Relaxed structures: bilayer CuTe2Cl

The layers stand free in vacuum.

One layer alone (2 Cl, 2 Cu and 4 Te atoms), relaxed in r2SCAN+rVV10:
8
Lattice="5.0041 0.0034 0 0.0056 8.1228 0 0 0 22.68" pbc="T T F"
Cl 1.976 3.962 12.639
Te 4.018 1.176 12.844
Te 4.938 6.754 12.845
Cu 0.721 2.61 14.028
Cu 3.23 5.316 14.026
Te 2.431 1.173 15.206
Te 1.521 6.752 15.206
Cl 4.479 3.966 15.419
